Relaxed structures: Fm-3m Na2Se(111) on R-3c TeO3(0001)

2 cells of Na2Se(111) on 2 of TeO3(0001), with [10-1] along [2-1-10]; the film is strained by +2.5% and +2.5% in the plane and −1.4% along its normal. The learned potential PET-MAD placed the film on the substrate, for up to three pairs of terminations. DFT then relaxed up to 6 Å on each side of the interface, with the rest of the substrate held and the rest of the film rigid, and the same atoms of each slab alone.

The interface (20 Na, 54 O, 10 Se and 18 Te atoms), relaxed in r2SCAN+rVV10:
102
Lattice="2.4415 4.2288 0 -7.3246 4.2288 0 0 0 51.2" pbc="T T F"
O -3 1.966 6.538
O 0.351 1.129 6.909
O 1.716 4.545 7.106
Te -2.31 1.37 8.088
Te -5.026 5.646 8.072
O -0.688 4.101 8.943
O -5.611 4.107 9.019
O -3.314 5.719 9.097
O -3.275 2.679 9.159
O 1.573 2.761 9.203
O -0.813 1.506 9.272
Te 0.011 2.85 10.347
Te -2.426 6.992 10.252
O -4.025 4.127 11.333
O -1.706 5.593 11.345
O -4.025 7.141 11.338
O 0.746 1.42 11.385
O -1.587 2.915 11.367
O 0.855 4.203 11.37
Te -7.307 4.229 12.489
Te -2.459 4.228 12.487
O -0.877 1.299 13.574
O -3.128 2.819 13.574
O -5.761 4.339 13.574
O -0.878 4.339 13.574
O -3.319 5.528 13.574
O -5.57 7.048 13.574
Te -2.442 1.41 14.661
Te -4.883 5.638 14.661
O 0.877 1.52 15.748
O -1.564 2.709 15.748
O -4.197 4.229 15.748
O 0.686 4.229 15.748
O -1.564 5.749 15.748
O -4.005 6.938 15.748
Te -4.883 2.819 16.834
Te 0 2.819 16.834
O -0.687 1.41 17.921
O -3.319 2.929 17.921
O 1.564 2.929 17.921
O -5.761 4.119 17.921
O -0.878 4.119 17.921
O -3.128 5.638 17.921
Te 0 0 19.008
Te -2.442 4.229 19.008
O -1.755 2.819 20.095
O -4.005 4.339 20.095
O 0.878 4.339 20.095
O -6.447 5.528 20.095
O -1.564 5.528 20.095
O -4.197 7.048 20.095
Te -4.872 5.642 21.197
Te -0.009 5.632 21.191
O -0.834 1.459 22.221
O -0.741 4.204 22.199
O -3.377 2.727 22.255
O -5.581 4.271 22.345
O -5.724 6.946 22.319
O -3.33 5.733 22.353
Te -0.019 2.8 23.329
Te -4.896 2.851 23.421
O -1.723 2.765 24.194
O 0.516 4.114 24.513
O 0.614 1.465 24.598
O -3.909 7.198 24.633
O -3.957 4.057 24.721
O -1.729 5.742 24.663
Te -2.179 4.086 25.462
Te -0.045 0.091 25.753
Na -4.666 2.868 26.828
O -1.175 1.728 26.856
O -6 4.621 26.987
Na 0.911 2.483 27.532
O -2.959 4.858 27.492
Se -1.662 1.098 28.526
Se -3.829 5.766 28.88
Na -1.728 3.959 29.198
Na -6.202 4.27 29.253
Na -1.263 1.227 31.46
Na -3.678 5.42 31.618
Se -6.148 4.026 32.314
Se -1.265 4.026 32.314
Na -3.706 2.616 33.251
Na 1.177 2.616 33.251
Na -6.148 4.026 35.212
Na -1.265 4.026 35.212
Se -3.707 2.617 36.149
Se 1.176 2.617 36.149
Na -1.265 1.207 37.086
Na -3.706 5.436 37.086
Na -3.706 2.616 39.047
Na 1.177 2.616 39.047
Se -1.265 1.207 39.984
Se -3.707 5.436 39.984
Na -6.154 4.023 40.923
Na -1.271 4.023 40.923
Na -1.256 1.213 42.863
Na -3.697 5.442 42.863
Se -6.143 4.026 43.854
Se -1.26 4.026 43.854
Na -3.703 2.618 44.661
Na 1.18 2.618 44.661

The strained slab of Fm-3m Na2Se(111) alone (20 Na and 10 Se atoms), relaxed in r2SCAN+rVV10:
30
Lattice="2.4415 4.2288 0 -7.3246 4.2288 0 0 0 30.24" pbc="T T F"
Na -3.715 2.644 6.621
Na 1.167 2.648 6.618
Se -1.27 1.232 7.411
Se -3.717 5.462 7.414
Na -1.279 4.043 8.39
Na -6.151 4.058 8.393
Na -1.279 1.234 10.333
Na -3.722 5.465 10.34
Se -6.163 4.055 11.275
Se -1.28 4.055 11.275
Na -3.722 2.645 12.212
Na 1.161 2.645 12.212
Na -6.163 4.054 14.173
Na -1.28 4.054 14.173
Se -3.722 2.645 15.11
Se 1.161 2.645 15.11
Na -1.28 1.235 16.047
Na -3.722 5.464 16.047
Na -3.721 2.645 18.008
Na 1.162 2.645 18.008
Se -1.28 1.236 18.945
Se -3.722 5.464 18.945
Na -6.169 4.051 19.884
Na -1.286 4.051 19.884
Na -1.271 1.242 21.824
Na -3.712 5.47 21.824
Se -6.158 4.055 22.815
Se -1.275 4.055 22.815
Na -3.718 2.647 23.622
Na 1.165 2.647 23.622

The interface (20 Na, 54 O, 10 Se and 18 Te atoms), relaxed in r2SCAN+rVV10:
102
Lattice="2.4415 4.2288 0 -7.3246 4.2288 0 0 0 51.2" pbc="T T F"
Te -7.183 4.37 6.582
O -2.249 2.693 7.15
O -1.114 6.045 7.069
O -4.383 4.519 7.184
O 0.869 4.332 7.419
O -4.083 7.137 7.532
O 0.692 1.657 7.564
Te -2.439 1.42 8.599
Te -4.862 5.625 8.55
O -0.762 4.172 9.54
O -3.246 5.713 9.609
O -0.863 1.478 9.675
O -3.299 2.752 9.667
O -5.623 4.278 9.74
O -5.703 6.983 9.693
Te 0.024 2.825 10.767
Te -2.454 7.053 10.761
O -1.571 2.915 11.83
O 0.851 4.175 11.844
O -1.724 5.635 11.842
O 0.716 1.417 11.867
O -4.019 4.15 11.857
O -4.028 7.117 11.869
Te 0 0 12.959
Te -2.442 4.229 12.959
O -0.877 1.299 14.046
O -3.128 2.819 14.046
O -5.761 4.339 14.046
O -0.878 4.339 14.046
O -3.319 5.528 14.046
O -5.57 7.048 14.046
Te -2.442 1.41 15.132
Te -4.883 5.638 15.132
O 0.877 1.52 16.219
O -1.564 2.709 16.219
O -4.197 4.229 16.219
O 0.686 4.229 16.219
O -1.564 5.749 16.219
O -4.005 6.938 16.219
Te -4.883 2.819 17.306
Te 0 2.819 17.306
O -0.687 1.41 18.393
O -3.319 2.929 18.393
O 1.564 2.929 18.393
O -5.761 4.119 18.393
O -0.878 4.119 18.393
O -3.128 5.638 18.393
Te 0 0 19.479
Te -2.442 4.229 19.479
O -1.741 2.8 20.527
O -4.024 4.345 20.563
O 0.873 4.319 20.562
O -6.456 5.524 20.594
O -1.572 5.538 20.563
O -4.19 7.045 20.574
Te 0.002 5.634 21.644
Te -4.881 5.643 21.688
O -3.291 2.812 22.65
O -0.691 4.189 22.7
O -0.939 1.53 22.776
O -5.603 4.216 22.811
O -3.276 5.741 22.765
O -5.734 6.894 22.819
Te -4.781 2.827 23.829
Te -0.034 2.818 23.899
O -1.251 5.681 24.733
O -4.069 4.248 24.93
O 0.219 1.308 24.98
O -1.59 3.141 25.13
O 1.049 3.719 25.129
O -3.392 6.663 25.37
Te -2.454 4.72 25.849
Na -5.321 6.022 26.016
Na -1.405 1.224 26.499
Se -3.462 2.064 28.401
Se -6.176 6.194 28.632
Na -3.613 7.559 28.962
Na -1.12 3.515 29.306
Na -1.242 6.251 31.289
Na -6.112 6.202 31.396
Se -1.238 3.406 32.253
Se -3.679 7.635 32.253
Na -3.68 4.816 33.19
Na 1.204 4.816 33.19
Na -1.238 3.406 35.151
Na -3.68 7.635 35.151
Se -3.679 4.816 36.088
Se 1.204 4.816 36.088
Na -6.121 6.226 37.025
Na -1.238 6.226 37.025
Na -3.68 4.816 38.986
Na 1.203 4.816 38.986
Se -6.121 6.226 39.923
Se -1.238 6.226 39.923
Na -1.238 3.4 40.863
Na -3.679 7.629 40.863
Na -6.12 6.237 42.802
Na -1.237 6.237 42.802
Se -1.24 3.411 43.793
Se -3.682 7.64 43.793
Na -3.68 4.82 44.601
Na 1.204 4.82 44.601
